Relaxed structures from a DFT study of gaseous HfCp(OH)3; name: (cyclopentadienyl)trihydroxohafnium

They can include metastable forms and fragments. An ion may have rearranged or come apart. Learned potentials proposed many of the starting structures.

The neutral form of HfCp(OH)3 (5 C, 8 H, 1 Hf and 3 O atoms, singlet), relaxed in ωB97X-D3(BJ):
17
pbc="F F F"
Hf 0.126 -0.815 0.608
C -1.278 1.063 -0.325
C -0.844 0.292 -1.438
C 0.56 0.432 -1.544
C 1.001 1.272 -0.489
C -0.141 1.672 0.255
H -2.304 1.153 0.031
H -1.48 -0.311 -2.086
H 1.197 -0.052 -2.284
H 2.033 1.557 -0.284
H -0.136 2.31 1.139
O 1.45 -2.091 -0.026
H 2.112 -2.45 -0.61
O 0.691 -0.366 2.416
H 0.944 0.222 3.122
O -1.503 -1.86 0.836
H -2.428 -2.027 0.678

The cation of HfCp(OH)3 (5 C, 8 H, 1 Hf and 3 O atoms, charge +1, doublet), relaxed in ωB97X-D3(BJ):
17
pbc="F F F"
Hf 1.07 -0.239 0.125
C -0.885 1.484 -0.006
C -1.289 0.606 1.029
C -1.568 -0.715 0.444
C -1.401 -0.615 -0.911
C -1.004 0.775 -1.217
H -0.618 2.535 0.106
H -1.388 0.859 2.088
H -1.867 -1.598 1.009
H -1.539 -1.4 -1.655
H -0.839 1.175 -2.22
O 1.166 -1.38 1.647
H 1.466 -1.954 2.353
O 2.239 1.23 0.393
H 2.923 1.884 0.539
O 1.528 -1.1 -1.512
H 2.006 -1.546 -2.213

The anion of HfCp(OH)3 (5 C, 8 H, 1 Hf and 3 O atoms, charge -1, doublet), relaxed in ωB97X-D3(BJ):
17
pbc="F F F"
Hf 0.052 -0.914 -0.337
C -0.589 0.606 1.602
C 0.821 0.747 1.474
C 1.093 1.411 0.257
C -0.144 1.706 -0.369
C -1.181 1.225 0.466
H -1.121 0.167 2.446
H 1.571 0.326 2.143
H 2.084 1.598 -0.155
H -0.269 2.198 -1.335
H -2.25 1.265 0.252
O 2.017 -1.426 0.011
H 2.141 -2.305 -0.365
O -1.476 -0.795 -1.75
H -1.892 0.048 -1.934
O -0.043 -2.876 -0.917
H -0.812 -2.98 -1.489
